Relaxed structures from a DFT study of F at the coincidence interface of Cu(111) with Ta-terminated WC-type TaN(0001)

They can include metastable forms and reference structures, such as a clean host or a free molecule. Learned potentials proposed many of the starting structures, and made any amorphous part.

A periodic cell (Cu83FN27Ta36), relaxed in r2SCAN with the first 30 atoms held:
147
Lattice="7.5849 4.3791 0 -7.5849 4.3791 0 0 0 25.7241" pbc="T T T"
N 2.486 1.462 21.23
N -0.05 2.927 21.23
N 5.007 2.927 21.23
N -2.579 4.377 21.23
N 2.478 4.377 21.23
N 7.535 4.377 21.23
N -0.042 5.841 21.23
N 5.015 5.841 21.23
N 2.478 7.306 21.23
Ta -0.865 1.463 22.699
Ta -3.431 2.9 22.699
Ta 1.626 2.899 22.699
Ta -5.96 4.403 22.699
Ta -0.904 4.404 22.699
Ta 4.153 4.404 22.699
Ta -3.393 5.842 22.699
Ta 1.664 5.842 22.699
Ta -0.902 7.279 22.699
Cu -1.906 1.466 25.014
Cu 0.795 1.462 24.975
Cu -5.442 3.501 25.014
Cu -0.385 3.5 25.014
Cu 4.672 3.501 25.014
Cu -2.908 3.8 25.014
Cu 2.149 3.8 25.014
Cu -4.434 5.844 25.014
Cu -1.733 5.841 24.975
Cu 0.622 5.845 25.014
Cu 3.324 5.841 24.975
Cu -0.38 8.179 25.014
Cu -0.534 0.694 1.372
Cu -4.27 2.837 1.371
Cu -1.779 2.849 1.361
Cu 0.788 2.838 1.373
Cu 3.278 2.849 1.362
Cu -5.596 5.008 1.36
Cu -0.538 5.005 1.359
Cu 4.516 5.006 1.36
Cu -3.06 5.072 1.372
Cu 1.995 5.071 1.375
Cu -1.74 7.216 1.371
Cu 0.751 7.229 1.361
Cu -3.081 2.043 3.431
Cu 1.979 2.047 3.44
Cu -0.554 2.059 3.435
Cu -6.883 4.245 3.431
Cu -4.349 4.245 3.427
Cu -1.824 4.24 3.431
Cu 0.709 4.24 3.436
Cu 3.229 4.24 3.438
Cu 5.762 4.239 3.427
Cu -3.08 6.438 3.435
Cu -0.546 6.421 3.431
Cu 1.976 6.438 3.437
Cu -1.857 1.256 5.489
Cu 0.669 1.266 5.5
Cu -3.121 3.45 5.489
Cu -0.59 3.445 5.504
Cu 1.936 3.448 5.519
Cu 4.464 3.445 5.502
Cu -5.648 3.454 5.489
Cu -4.379 5.644 5.502
Cu -1.851 5.637 5.489
Cu 0.681 5.636 5.505
Cu 3.197 5.637 5.501
Cu -0.591 7.827 5.489
Cu -0.62 4.846 7.546
Cu 4.426 4.843 7.547
Cu -5.683 4.856 7.535
Cu -0.636 0.465 7.557
Cu -1.9 2.646 7.556
Cu -4.429 2.66 7.556
Cu 0.629 2.66 7.596
Cu 3.168 2.657 7.593
Cu -3.146 4.849 7.56
Cu 1.903 4.844 7.599
Cu -1.89 7.028 7.559
Cu 0.643 7.038 7.56
Cu 1.853 1.862 9.627
Cu -6.942 4.077 9.588
Cu -4.477 4.072 9.592
Cu -1.882 4.056 9.591
Cu 5.624 4.057 9.608
Cu -0.67 6.235 9.606
Cu 4.361 6.226 9.606
Cu -0.681 1.844 9.653
Cu 0.588 4.07 9.668
Cu 3.155 4.051 9.662
Cu -3.203 6.227 9.668
Cu 1.851 6.223 9.673
Cu -3.192 3.337 11.523
Cu -0.635 7.733 11.522
Cu 0.515 0.996 11.764
F 1.779 3.147 11.831
Cu -0.744 3.168 11.764
Cu 4.495 3.166 11.804
Cu -4.565 5.376 11.755
Cu -1.98 5.415 11.752
Cu 3.062 5.403 11.779
Cu 5.491 5.446 11.767
Cu 0.415 5.504 11.801
Cu 1.89 7.541 11.777
Ta 1.663 2.974 13.847
Ta -0.861 1.51 14.034
Ta -3.414 2.937 14.005
Ta -5.927 4.437 14.035
Ta -0.88 4.436 14.04
Ta -3.385 5.88 14.039
Ta -0.887 7.316 13.994
Ta 4.201 4.445 14.051
Ta 1.666 5.907 14.052
N -0.034 0.034 15.488
N -2.556 1.498 15.501
N 2.493 1.511 15.468
N -5.089 2.962 15.501
N -0.017 2.959 15.467
N 5.021 2.954 15.493
N -2.565 4.408 15.496
N 2.49 4.406 15.471
N -0.031 5.873 15.494
Ta -0.876 1.489 16.912
Ta -3.406 2.948 16.913
Ta 1.65 2.949 16.889
Ta -5.935 4.41 16.912
Ta -0.877 4.405 16.913
Ta 4.177 4.406 16.916
Ta -3.409 5.866 16.913
Ta 1.65 5.865 16.916
Ta -0.878 7.327 16.908
N 2.487 1.483 18.354
N -0.035 2.94 18.354
N 5.018 2.939 18.36
N -2.569 4.398 18.361
N 2.487 4.396 18.356
N 7.545 4.398 18.359
N -0.04 5.86 18.36
N 5.018 5.86 18.361
N 2.49 7.32 18.361
Ta -0.886 1.471 19.805
Ta -3.414 2.931 19.808
Ta 1.643 2.931 19.801
Ta -5.942 4.391 19.805
Ta -0.885 4.39 19.806
Ta 4.171 4.39 19.806
Ta 1.642 5.85 19.806
Ta -3.415 5.85 19.806
Ta -0.886 7.31 19.805

A periodic cell (Cu83FN27Ta36), relaxed in r2SCAN with the first 30 atoms held:
147
Lattice="7.5849 4.3791 0 -7.5849 4.3791 0 0 0 25.7241" pbc="T T T"
N 2.486 1.462 21.23
N -0.05 2.927 21.23
N 5.007 2.927 21.23
N -2.579 4.377 21.23
N 2.478 4.377 21.23
N 7.535 4.377 21.23
N -0.042 5.841 21.23
N 5.015 5.841 21.23
N 2.478 7.306 21.23
Ta -0.865 1.463 22.699
Ta -3.431 2.9 22.699
Ta 1.626 2.899 22.699
Ta -5.96 4.403 22.699
Ta -0.904 4.404 22.699
Ta 4.153 4.404 22.699
Ta -3.393 5.842 22.699
Ta 1.664 5.842 22.699
Ta -0.902 7.279 22.699
Cu -1.906 1.466 25.014
Cu 0.795 1.462 24.975
Cu -5.442 3.501 25.014
Cu -0.385 3.5 25.014
Cu 4.672 3.501 25.014
Cu -2.908 3.8 25.014
Cu 2.149 3.8 25.014
Cu -4.434 5.844 25.014
Cu -1.733 5.841 24.975
Cu 0.622 5.845 25.014
Cu 3.324 5.841 24.975
Cu -0.38 8.179 25.014
Cu -0.48 0.77 1.365
Cu -4.219 2.916 1.363
Cu -1.731 2.922 1.358
Cu 0.838 2.915 1.365
Cu 3.326 2.922 1.358
Cu -5.548 5.08 1.366
Cu -3.009 5.149 1.365
Cu -0.492 5.08 1.366
Cu 2.046 5.149 1.363
Cu 4.566 5.079 1.365
Cu -1.69 7.294 1.365
Cu 0.798 7.301 1.358
Cu -2.989 2.184 3.426
Cu -0.461 2.199 3.429
Cu 2.068 2.184 3.43
Cu -6.795 4.379 3.431
Cu -4.258 4.382 3.424
Cu -1.737 4.379 3.43
Cu 0.799 4.38 3.424
Cu 3.318 4.38 3.427
Cu 5.856 4.381 3.424
Cu -2.99 6.577 3.429
Cu -0.46 6.564 3.43
Cu 2.068 6.578 3.426
Cu -1.724 1.461 5.489
Cu 0.801 1.461 5.492
Cu -2.994 3.647 5.487
Cu 2.063 3.649 5.491
Cu -5.521 3.653 5.49
Cu -0.463 3.654 5.493
Cu 4.591 3.654 5.487
Cu -4.252 5.839 5.492
Cu -1.727 5.84 5.492
Cu 0.806 5.84 5.486
Cu 3.33 5.84 5.486
Cu -0.466 8.028 5.494
Cu -0.456 0.724 7.555
Cu -4.261 2.92 7.552
Cu -1.726 2.922 7.551
Cu 0.795 2.921 7.555
Cu 3.333 2.922 7.551
Cu -5.512 5.118 7.554
Cu -2.985 5.099 7.553
Cu -0.451 5.121 7.552
Cu 2.074 5.104 7.552
Cu 4.6 5.118 7.551
Cu -1.738 7.303 7.553
Cu 0.804 7.3 7.552
Cu -0.474 2.146 9.619
Cu -3.013 2.225 9.614
Cu 2.037 2.225 9.618
Cu -6.734 4.391 9.619
Cu -4.26 4.381 9.623
Cu -1.68 4.386 9.61
Cu 0.809 4.371 9.622
Cu 3.376 4.384 9.615
Cu 5.868 4.385 9.624
Cu -3.004 6.529 9.612
Cu 2.05 6.532 9.615
Cu -0.487 6.604 9.61
Cu -1.928 1.45 11.689
Cu -5.406 3.479 11.694
Cu -0.371 3.506 11.654
Cu 4.682 3.505 11.691
Cu -2.901 3.792 11.689
Cu 2.167 3.826 11.692
Cu -4.426 5.834 11.653
Cu -1.723 5.839 11.738
Cu 0.639 5.837 11.685
Cu 3.332 5.839 11.739
Cu -0.373 8.176 11.655
F 0.797 1.464 12.599
Ta -0.872 1.462 14.028
Ta -3.429 2.903 14.016
Ta 1.63 2.907 14.028
Ta -5.956 4.396 14.028
Ta -0.904 4.407 14.009
Ta 4.155 4.401 14.016
Ta -3.388 5.84 14.008
Ta 1.661 5.842 14.015
Ta -0.906 7.277 14.009
N 2.492 1.462 15.496
N -0.053 2.932 15.497
N 5.007 2.926 15.483
N -2.578 4.378 15.483
N 2.476 4.374 15.482
N 7.531 4.372 15.497
N -0.043 5.842 15.483
N 5.018 5.842 15.482
N 2.476 7.31 15.482
Ta -0.891 1.462 16.912
Ta -3.418 2.923 16.909
Ta 1.639 2.923 16.912
Ta -5.946 4.381 16.912
Ta -0.891 4.383 16.91
Ta 4.167 4.381 16.909
Ta -3.417 5.841 16.91
Ta 1.637 5.841 16.909
Ta -0.891 7.3 16.91
N 2.482 1.462 18.358
N -0.048 2.923 18.358
N 5.008 2.923 18.358
N -2.576 4.381 18.358
N 2.481 4.381 18.358
N 7.537 4.381 18.358
N -0.046 5.842 18.358
N 5.01 5.841 18.358
N 2.481 7.301 18.358
Ta -0.891 1.462 19.806
Ta -3.418 2.922 19.805
Ta 1.639 2.922 19.806
Ta -5.946 4.381 19.806
Ta -0.89 4.381 19.806
Ta 4.167 4.381 19.806
Ta -3.419 5.841 19.806
Ta 1.638 5.841 19.805
Ta -0.89 7.301 19.806

A periodic cell (Cu84FN27Ta36), relaxed in r2SCAN with the first 30 atoms held:
148
Lattice="7.5849 4.3791 0 -7.5849 4.3791 0 0 0 25.7241" pbc="T T T"
N 2.486 1.462 21.23
N -0.05 2.927 21.23
N 5.007 2.927 21.23
N -2.579 4.377 21.23
N 2.478 4.377 21.23
N 7.535 4.377 21.23
N -0.042 5.841 21.23
N 5.015 5.841 21.23
N 2.478 7.306 21.23
Ta -0.865 1.463 22.699
Ta -3.431 2.9 22.699
Ta 1.626 2.899 22.699
Ta -5.96 4.403 22.699
Ta -0.904 4.404 22.699
Ta 4.153 4.404 22.699
Ta -3.393 5.842 22.699
Ta 1.664 5.842 22.699
Ta -0.902 7.279 22.699
Cu -1.906 1.466 25.014
Cu 0.795 1.462 24.975
Cu -5.442 3.501 25.014
Cu -0.385 3.5 25.014
Cu 4.672 3.501 25.014
Cu -2.908 3.8 25.014
Cu 2.149 3.8 25.014
Cu -4.434 5.844 25.014
Cu -1.733 5.841 24.975
Cu 0.622 5.845 25.014
Cu 3.324 5.841 24.975
Cu -0.38 8.179 25.014
Cu -0.449 0.814 1.347
Cu -1.702 2.962 1.347
Cu 3.357 2.964 1.342
Cu -1.656 7.337 1.35
Cu 0.829 7.341 1.349
Cu -4.187 2.957 1.351
Cu 0.869 2.959 1.351
Cu -5.517 5.12 1.354
Cu -0.463 5.119 1.358
Cu 4.596 5.12 1.36
Cu -2.978 5.192 1.35
Cu 2.078 5.192 1.351
Cu -2.932 2.259 3.409
Cu -0.405 2.275 3.406
Cu 2.127 2.263 3.398
Cu -6.732 4.458 3.4
Cu -4.2 4.457 3.398
Cu -1.683 4.454 3.407
Cu 0.854 4.46 3.402
Cu 3.376 4.457 3.406
Cu 5.919 4.459 3.399
Cu -0.4 6.639 3.408
Cu -2.93 6.657 3.399
Cu 2.127 6.652 3.412
Cu 0.89 1.576 5.447
Cu 2.146 3.764 5.446
Cu 4.684 3.77 5.447
Cu -4.168 5.953 5.446
Cu -0.361 8.145 5.444
Cu -1.642 1.57 5.467
Cu -5.433 3.762 5.457
Cu -2.915 3.758 5.456
Cu -0.387 3.768 5.457
Cu 0.89 5.948 5.473
Cu 3.418 5.945 5.471
Cu -1.642 5.95 5.453
Cu -0.329 0.878 7.503
Cu -4.154 3.058 7.517
Cu -1.638 3.075 7.508
Cu 0.903 3.08 7.483
Cu 3.444 3.073 7.478
Cu -2.882 5.245 7.501
Cu 2.189 5.236 7.528
Cu 4.715 5.249 7.549
Cu -5.402 5.255 7.505
Cu -0.357 5.263 7.536
Cu 0.928 7.441 7.527
Cu -1.577 7.47 7.459
Cu -2.752 6.784 9.415
Cu -0.371 2.393 9.497
Cu 2.158 2.4 9.5
Cu -2.899 2.393 9.582
Cu -6.597 4.536 9.595
Cu -4.12 4.539 9.588
Cu 3.51 4.512 9.634
Cu -1.589 4.572 9.615
Cu 0.943 4.556 9.585
Cu 6.059 4.59 9.592
Cu 2.205 6.672 9.579
Cu -0.326 6.787 9.587
Cu -3.944 6.272 11.278
Cu 0.805 1.728 11.474
Cu -1.69 1.769 11.614
Cu 0.788 6.05 11.63
Cu -5.262 3.573 11.653
Cu -0.225 3.796 11.653
Cu 4.987 3.825 11.679
Cu 2.262 4.001 11.748
Cu -1.563 6.033 11.728
Cu 3.544 5.961 11.733
Cu -2.794 3.992 11.759
Cu -0.157 8.362 11.789
F -5.118 5.795 12.909
Ta -0.895 1.43 13.998
Ta -3.439 2.888 14.019
Ta -0.93 4.38 14.02
Ta 4.131 4.38 14.013
Ta 1.651 5.813 14.007
Ta -0.912 7.277 14.031
Ta 1.578 2.937 14.08
Ta -6.008 4.317 14.092
Ta -3.37 5.814 14.053
N 2.466 1.445 15.5
N -0.071 2.917 15.495
N 4.995 2.901 15.492
N -2.591 4.371 15.492
N 2.452 4.362 15.495
N 7.516 4.352 15.501
N -0.059 5.824 15.492
N 4.998 5.822 15.485
N 2.458 7.282 15.501
Ta -0.904 1.449 16.913
Ta -3.431 2.908 16.916
Ta 1.624 2.909 16.93
Ta -5.959 4.367 16.933
Ta -0.902 4.37 16.919
Ta 4.154 4.366 16.914
Ta -3.432 5.829 16.926
Ta 1.623 5.827 16.919
Ta -0.903 7.284 16.922
N 2.473 1.453 18.367
N -0.059 2.912 18.365
N 4.999 2.914 18.364
N -2.585 4.371 18.364
N 2.473 4.373 18.365
N 7.526 4.373 18.366
N -0.055 5.831 18.364
N 5.001 5.832 18.358
N 2.474 7.29 18.366
Ta -0.896 1.457 19.809
Ta -3.422 2.917 19.809
Ta 1.634 2.918 19.812
Ta -5.951 4.376 19.813
Ta -0.895 4.376 19.81
Ta 4.162 4.376 19.809
Ta -3.423 5.836 19.811
Ta 1.633 5.836 19.81
Ta -0.895 7.296 19.811

A periodic cell (Cu84FN27Ta36), relaxed in r2SCAN with the first 30 atoms held:
148
Lattice="7.5849 4.3791 0 -7.5849 4.3791 0 0 0 25.7241" pbc="T T T"
N 2.486 1.462 21.23
N -0.05 2.927 21.23
N 5.007 2.927 21.23
N -2.579 4.377 21.23
N 2.478 4.377 21.23
N 7.535 4.377 21.23
N -0.042 5.841 21.23
N 5.015 5.841 21.23
N 2.478 7.306 21.23
Ta -0.865 1.463 22.699
Ta -3.431 2.9 22.699
Ta 1.626 2.899 22.699
Ta -5.96 4.403 22.699
Ta -0.904 4.404 22.699
Ta 4.153 4.404 22.699
Ta -3.393 5.842 22.699
Ta 1.664 5.842 22.699
Ta -0.902 7.279 22.699
Cu -1.906 1.466 25.014
Cu 0.795 1.462 24.975
Cu -5.442 3.501 25.014
Cu -0.385 3.5 25.014
Cu 4.672 3.501 25.014
Cu -2.908 3.8 25.014
Cu 2.149 3.8 25.014
Cu -4.434 5.844 25.014
Cu -1.733 5.841 24.975
Cu 0.622 5.845 25.014
Cu 3.324 5.841 24.975
Cu -0.38 8.179 25.014
Cu -1.753 2.858 1.35
Cu -0.508 0.705 1.365
Cu 0.814 2.849 1.365
Cu -4.243 2.852 1.358
Cu 3.302 2.859 1.354
Cu -5.57 5.019 1.359
Cu -0.512 5.015 1.356
Cu 4.54 5.014 1.354
Cu -3.034 5.084 1.365
Cu 2.021 5.086 1.366
Cu -1.714 7.227 1.36
Cu 0.775 7.242 1.354
Cu -3.034 2.064 3.409
Cu -0.507 2.075 3.424
Cu 2.024 2.068 3.433
Cu -6.838 4.268 3.421
Cu -4.3 4.267 3.419
Cu -1.776 4.255 3.414
Cu 0.757 4.258 3.423
Cu 3.271 4.257 3.421
Cu 5.806 4.258 3.413
Cu -0.501 6.445 3.415
Cu -3.035 6.457 3.42
Cu 2.022 6.466 3.417
Cu -1.801 1.284 5.47
Cu 0.735 1.297 5.494
Cu -5.583 3.494 5.475
Cu -3.051 3.471 5.469
Cu -0.519 3.464 5.481
Cu 1.998 3.474 5.514
Cu 4.519 3.472 5.477
Cu -4.315 5.676 5.493
Cu -1.783 5.658 5.457
Cu 0.747 5.669 5.472
Cu 3.255 5.666 5.46
Cu -0.528 7.862 5.468
Cu -0.551 0.525 7.527
Cu -4.341 2.679 7.505
Cu -1.796 2.687 7.542
Cu -5.608 4.923 7.544
Cu -3.061 4.88 7.517
Cu -0.521 4.856 7.502
Cu 4.486 4.889 7.509
Cu -1.813 7.06 7.491
Cu 0.733 7.083 7.517
Cu 0.731 2.685 7.62
Cu 3.239 2.693 7.602
Cu 1.985 4.884 7.569
Cu -4.417 4.075 9.481
Cu 5.722 4.106 9.476
Cu -0.562 6.236 9.475
Cu -3.067 1.946 9.577
Cu -6.894 4.122 9.55
Cu -1.811 4.119 9.575
Cu -3.111 6.234 9.609
Cu 1.954 6.268 9.643
Cu -0.578 1.933 9.71
Cu 0.749 4.103 9.66
Cu 3.286 4.116 9.659
Cu 1.966 1.928 9.918
Cu -0.803 7.553 11.392
Cu 0.295 0.822 11.743
Cu -2.035 3.027 11.749
Cu 4.407 3.001 11.739
Cu -3.957 4.373 11.71
Cu 5.45 5.113 11.736
Cu -1.889 5.415 11.731
Cu 0.421 5.519 11.734
Cu 3.392 6.245 11.741
Cu 1.552 7.588 11.741
Cu 0.238 3.142 11.85
Cu 2.367 4.184 11.869
F 2.484 1.538 12.832
Ta -0.887 1.52 14.008
Ta -3.41 2.956 14.023
Ta -0.862 4.414 14.013
Ta 4.168 4.429 14.008
Ta 1.662 5.866 14.02
Ta -0.881 7.331 13.954
Ta 1.631 2.987 14.09
Ta -5.956 4.404 14.066
Ta -3.372 5.888 14.058
N -0.041 0.029 15.473
N -2.569 1.497 15.484
N 2.494 1.492 15.499
N -5.104 2.953 15.49
N -0.041 2.962 15.496
N 5.024 2.951 15.474
N -2.56 4.419 15.485
N 2.483 4.416 15.498
N -0.037 5.873 15.474
Ta -0.885 1.485 16.91
Ta -3.413 2.948 16.913
Ta 1.644 2.947 16.932
Ta -5.943 4.405 16.923
Ta -0.884 4.409 16.915
Ta 4.174 4.406 16.911
Ta -3.408 5.867 16.922
Ta 1.642 5.868 16.916
Ta -0.883 7.325 16.9
N 2.486 1.478 18.364
N -0.046 2.938 18.363
N 5.016 2.941 18.357
N -2.571 4.398 18.361
N 2.487 4.4 18.363
N 7.539 4.397 18.357
N -0.044 5.861 18.357
N 5.014 5.858 18.355
N 2.486 7.318 18.362
Ta -0.889 1.47 19.807
Ta -3.416 2.931 19.808
Ta 1.64 2.931 19.811
Ta -5.945 4.389 19.809
Ta -0.888 4.39 19.808
Ta 4.17 4.39 19.807
Ta -3.416 5.85 19.809
Ta 1.64 5.85 19.808
Ta -0.888 7.31 19.805

A periodic cell (Cu84FN27Ta36), relaxed in r2SCAN with the first 30 atoms held:
148
Lattice="7.5849 4.3791 0 -7.5849 4.3791 0 0 0 25.7241" pbc="T T T"
N 2.486 1.462 21.23
N -0.05 2.927 21.23
N 5.007 2.927 21.23
N -2.579 4.377 21.23
N 2.478 4.377 21.23
N 7.535 4.377 21.23
N -0.042 5.841 21.23
N 5.015 5.841 21.23
N 2.478 7.306 21.23
Ta -0.865 1.463 22.699
Ta -3.431 2.9 22.699
Ta 1.626 2.899 22.699
Ta -5.96 4.403 22.699
Ta -0.904 4.404 22.699
Ta 4.153 4.404 22.699
Ta -3.393 5.842 22.699
Ta 1.664 5.842 22.699
Ta -0.902 7.279 22.699
Cu -1.906 1.466 25.014
Cu 0.795 1.462 24.975
Cu -5.442 3.501 25.014
Cu -0.385 3.5 25.014
Cu 4.672 3.501 25.014
Cu -2.908 3.8 25.014
Cu 2.149 3.8 25.014
Cu -4.434 5.844 25.014
Cu -1.733 5.841 24.975
Cu 0.622 5.845 25.014
Cu 3.324 5.841 24.975
Cu -0.38 8.179 25.014
Cu 0.798 7.302 1.349
Cu -0.482 0.773 1.356
Cu -4.217 2.916 1.356
Cu -1.73 2.923 1.352
Cu 0.839 2.916 1.358
Cu 3.326 2.923 1.351
Cu -5.548 5.081 1.359
Cu -0.492 5.08 1.357
Cu 4.564 5.08 1.359
Cu -3.009 5.152 1.358
Cu 2.047 5.151 1.357
Cu -1.69 7.295 1.357
Cu -2.988 2.187 3.416
Cu -0.461 2.2 3.415
Cu 2.069 2.186 3.416
Cu -6.795 4.381 3.412
Cu -4.257 4.383 3.41
Cu -1.738 4.381 3.417
Cu 0.798 4.382 3.41
Cu 3.318 4.38 3.417
Cu 5.855 4.384 3.41
Cu -2.99 6.581 3.416
Cu -0.459 6.565 3.411
Cu 2.067 6.58 3.41
Cu -1.725 1.466 5.474
Cu 0.802 1.459 5.465
Cu 2.062 3.65 5.474
Cu -5.52 3.656 5.465
Cu -2.991 3.652 5.475
Cu -0.465 3.654 5.474
Cu 4.592 3.658 5.474
Cu -4.25 5.844 5.473
Cu -1.722 5.845 5.464
Cu 0.805 5.843 5.464
Cu 3.326 5.845 5.464
Cu -0.466 8.031 5.466
Cu -0.46 0.727 7.522
Cu -4.261 2.926 7.523
Cu 0.793 2.901 7.52
Cu 3.331 2.924 7.543
Cu -5.511 5.118 7.522
Cu -2.965 5.116 7.52
Cu -0.454 5.119 7.522
Cu 2.068 5.106 7.523
Cu 4.582 5.133 7.519
Cu -1.732 7.305 7.522
Cu 0.803 7.304 7.52
Cu -1.726 2.925 7.55
Cu 0.808 4.324 9.534
Cu -4.204 4.418 9.535
Cu 5.806 4.41 9.533
Cu -0.483 2.136 9.616
Cu -3.03 2.242 9.617
Cu 2.046 2.205 9.605
Cu -6.744 4.385 9.58
Cu -1.664 4.395 9.615
Cu 3.351 4.398 9.605
Cu 2.048 6.541 9.581
Cu -2.987 6.55 9.604
Cu -0.48 6.606 9.58
Cu -5.31 3.646 11.524
Cu 0.69 5.667 11.521
Cu -0.556 8.215 11.52
Cu 0.799 1.395 11.747
Cu -1.948 1.474 11.703
Cu -0.361 3.456 11.704
Cu 4.638 3.525 11.67
Cu -2.866 3.838 11.704
Cu 2.159 3.756 11.672
Cu -4.388 5.872 11.669
Cu -1.666 5.876 11.747
Cu 3.271 5.881 11.748
F 0.797 7.301 13.28
Ta -0.865 1.482 14.01
Ta -3.412 2.891 14.009
Ta 1.627 2.897 14.03
Ta -0.919 4.392 14.01
Ta 4.152 4.405 14.03
Ta -5.824 4.567 14.031
Ta 1.739 5.643 14.031
Ta -3.39 5.843 14.03
Ta -1.111 7.315 14.03
N 2.495 1.47 15.532
N -0.05 2.926 15.494
N 4.996 2.93 15.532
N -2.577 4.377 15.494
N 2.482 4.366 15.532
N 7.539 4.389 15.464
N -0.053 5.84 15.463
N 5.015 5.843 15.494
N 2.486 7.297 15.464
Ta -0.889 1.463 16.91
Ta -3.418 2.921 16.91
Ta 1.638 2.921 16.931
Ta -5.947 4.375 16.91
Ta -0.89 4.382 16.91
Ta 4.167 4.383 16.931
Ta -3.416 5.841 16.931
Ta 1.633 5.846 16.91
Ta -0.883 7.303 16.91
N 2.481 1.46 18.366
N -0.049 2.922 18.363
N 5.011 2.923 18.366
N -2.575 4.38 18.362
N 2.479 4.383 18.367
N 7.539 4.38 18.356
N -0.047 5.843 18.356
N 5.011 5.842 18.362
N 2.48 7.301 18.356
Ta -0.89 1.462 19.807
Ta -3.418 2.922 19.807
Ta 1.638 2.922 19.812
Ta -5.946 4.38 19.806
Ta -0.89 4.381 19.807
Ta 4.167 4.382 19.812
Ta -3.418 5.841 19.812
Ta 1.638 5.841 19.806
Ta -0.889 7.301 19.806

A periodic cell (Cu84FN27Ta36), relaxed in r2SCAN with the first 30 atoms held:
148
Lattice="7.5849 4.3791 0 -7.5849 4.3791 0 0 0 25.7241" pbc="T T T"
N 2.486 1.462 21.23
N -0.05 2.927 21.23
N 5.007 2.927 21.23
N -2.579 4.377 21.23
N 2.478 4.377 21.23
N 7.535 4.377 21.23
N -0.042 5.841 21.23
N 5.015 5.841 21.23
N 2.478 7.306 21.23
Ta -0.865 1.463 22.699
Ta -3.431 2.9 22.699
Ta 1.626 2.899 22.699
Ta -5.96 4.403 22.699
Ta -0.904 4.404 22.699
Ta 4.153 4.404 22.699
Ta -3.393 5.842 22.699
Ta 1.664 5.842 22.699
Ta -0.902 7.279 22.699
Cu -1.906 1.466 25.014
Cu 0.795 1.462 24.975
Cu -5.442 3.501 25.014
Cu -0.385 3.5 25.014
Cu 4.672 3.501 25.014
Cu -2.908 3.8 25.014
Cu 2.149 3.8 25.014
Cu -4.434 5.844 25.014
Cu -1.733 5.841 24.975
Cu 0.622 5.845 25.014
Cu 3.324 5.841 24.975
Cu -0.38 8.179 25.014
Cu -0.484 0.771 1.358
Cu -4.22 2.917 1.358
Cu -1.733 2.922 1.351
Cu 0.837 2.916 1.357
Cu 3.324 2.922 1.351
Cu -5.55 5.079 1.359
Cu -3.012 5.149 1.359
Cu -0.494 5.079 1.358
Cu 4.563 5.079 1.359
Cu 2.045 5.15 1.356
Cu -1.691 7.295 1.358
Cu 0.796 7.301 1.351
Cu -2.992 2.184 3.415
Cu -0.465 2.2 3.415
Cu 2.063 2.185 3.414
Cu -6.799 4.38 3.415
Cu -4.262 4.382 3.415
Cu -1.741 4.381 3.415
Cu 0.795 4.382 3.41
Cu 3.314 4.38 3.416
Cu 5.852 4.382 3.413
Cu -2.992 6.579 3.414
Cu -0.464 6.564 3.415
Cu 2.064 6.578 3.414
Cu -1.727 1.464 5.471
Cu 0.795 1.46 5.473
Cu 2.057 3.649 5.47
Cu -5.526 3.651 5.469
Cu -2.995 3.65 5.469
Cu -0.469 3.655 5.47
Cu 4.586 3.655 5.472
Cu -4.26 5.844 5.468
Cu -1.732 5.843 5.473
Cu 0.801 5.841 5.469
Cu 3.327 5.84 5.473
Cu -0.47 8.026 5.473
Cu -0.463 0.714 7.53
Cu -4.257 2.923 7.522
Cu -1.729 2.926 7.53
Cu 0.786 2.927 7.527
Cu 3.322 2.924 7.53
Cu -5.523 5.109 7.522
Cu -2.998 5.114 7.522
Cu -0.458 5.119 7.525
Cu 2.063 5.101 7.526
Cu 4.605 5.125 7.531
Cu -1.75 7.308 7.531
Cu 0.798 7.299 7.53
Cu -0.476 2.128 9.561
Cu -3.008 2.23 9.609
Cu 2.032 2.194 9.557
Cu -6.748 4.375 9.609
Cu -4.259 4.383 9.588
Cu -1.715 4.408 9.556
Cu 0.799 4.382 9.631
Cu 3.386 4.406 9.561
Cu 5.855 4.382 9.632
Cu -3.02 6.543 9.609
Cu 2.076 6.546 9.556
Cu -0.517 6.611 9.561
Cu -0.583 3.474 11.537
Cu 2.278 3.641 11.54
Cu 0.703 6.031 11.536
Cu -1.958 1.436 11.713
Cu 0.783 1.54 11.733
Cu -5.408 3.541 11.67
Cu 4.728 3.468 11.714
Cu -2.954 3.806 11.671
Cu -4.412 5.799 11.669
Cu -1.656 5.816 11.734
Cu 3.266 5.792 11.734
Cu -0.371 8.24 11.716
F 0.794 4.382 13.286
Ta -0.866 1.44 14.011
Ta 1.756 2.735 14.034
Ta -3.433 2.899 14.025
Ta -5.959 4.405 14.024
Ta -1.111 4.371 14.033
Ta 4.172 4.412 14.012
Ta -3.392 5.839 14.024
Ta 1.74 6.037 14.033
Ta -0.921 7.29 14.012
N 2.495 1.453 15.53
N -0.047 2.915 15.464
N 5.006 2.926 15.494
N -2.591 4.374 15.53
N 2.485 4.386 15.465
N 7.534 4.377 15.494
N -0.054 5.844 15.464
N 5.014 5.841 15.494
N 2.481 7.317 15.53
Ta -0.89 1.461 16.91
Ta -3.419 2.92 16.93
Ta 1.637 2.928 16.91
Ta -5.948 4.382 16.93
Ta -0.884 4.379 16.91
Ta 4.166 4.382 16.91
Ta -3.418 5.841 16.93
Ta 1.633 5.837 16.91
Ta -0.891 7.3 16.91
N 2.481 1.464 18.366
N -0.046 2.923 18.356
N 5.009 2.923 18.362
N -2.574 4.38 18.366
N 2.479 4.382 18.356
N 7.536 4.381 18.362
N -0.047 5.839 18.356
N 5.01 5.84 18.362
N 2.479 7.3 18.366
Ta -0.89 1.462 19.807
Ta -3.418 2.921 19.811
Ta 1.638 2.922 19.806
Ta -5.947 4.381 19.811
Ta -0.889 4.38 19.806
Ta 4.167 4.381 19.807
Ta -3.419 5.841 19.811
Ta 1.637 5.841 19.806
Ta -0.89 7.301 19.807
